Relaxed structures: Fm-3m SrTe(100) on Pn-3m Ag2O(100)

1 cell of SrTe(100) on 1 of Ag2O(100), with [01-1] along [010]; the film is strained by +0.1% and +0.1% in the plane and +0.2% along its normal. The learned potential PET-MAD placed the film on the substrate, for up to three pairs of terminations. DFT then relaxed up to 6 Å on each side of the interface, with the rest of the substrate held and the rest of the film rigid, and the same atoms of each slab alone.

The interface (20 Ag, 10 O, 6 Sr and 6 Te atoms), relaxed in r2SCAN+rVV10:
42
Lattice="4.7286 0 0 0 4.7286 0 0 0 56" pbc="T T F"
Ag 3.579 1.167 7.563
O 2.055 2.689 7.79
Ag 1.121 1.397 9.061
Ag 3.346 3.624 9.061
O 0.004 0.011 10.15
Ag 3.56 1.176 11.38
Ag 1.177 3.559 11.365
O 2.364 2.364 12.559
Ag 1.182 1.182 13.742
Ag 3.546 3.546 13.742
O 0 0 14.924
Ag 3.546 1.182 16.106
Ag 1.182 3.546 16.106
O 2.364 2.364 17.288
Ag 1.182 1.182 18.47
Ag 3.546 3.546 18.47
O 0 0 19.652
Ag 3.546 1.182 20.834
Ag 1.182 3.546 20.834
O 2.364 2.364 22.017
Ag 1.182 1.182 23.199
Ag 3.546 3.546 23.199
O 0 0 24.381
Ag 3.412 1.086 25.536
Ag 1.076 3.425 25.549
O 2.152 2.154 26.757
Ag 0.748 1.022 27.811
Ag 3.274 3.561 27.817
O 4.172 0.131 29.139
Ag 1.028 3.27 29.412
Sr 4.019 0.263 31.53
Te 1.723 2.558 31.852
Te 3.982 0.298 35.047
Sr 1.613 2.667 35.13
Sr 3.984 0.295 38.417
Te 1.619 2.659 38.417
Te 3.984 0.295 41.764
Sr 1.619 2.659 41.764
Sr 3.99 0.299 45.112
Te 1.623 2.663 45.069
Sr 1.626 2.662 48.326
Te 3.988 0.298 48.452

The strained slab of Fm-3m SrTe(100) alone (6 Sr and 6 Te atoms), relaxed in r2SCAN+rVV10:
12
Lattice="4.7286 0 0 0 4.7286 0 0 0 30.24" pbc="T T F"
Te 1.634 2.645 6.758
Sr 4 0.28 6.883
Te 3.995 0.28 10.139
Sr 1.632 2.644 10.097
Sr 3.994 0.276 13.447
Te 1.63 2.641 13.447
Te 3.994 0.276 16.794
Sr 1.63 2.641 16.794
Sr 4.001 0.281 20.143
Te 1.633 2.645 20.099
Sr 1.636 2.643 23.356
Te 3.998 0.28 23.482
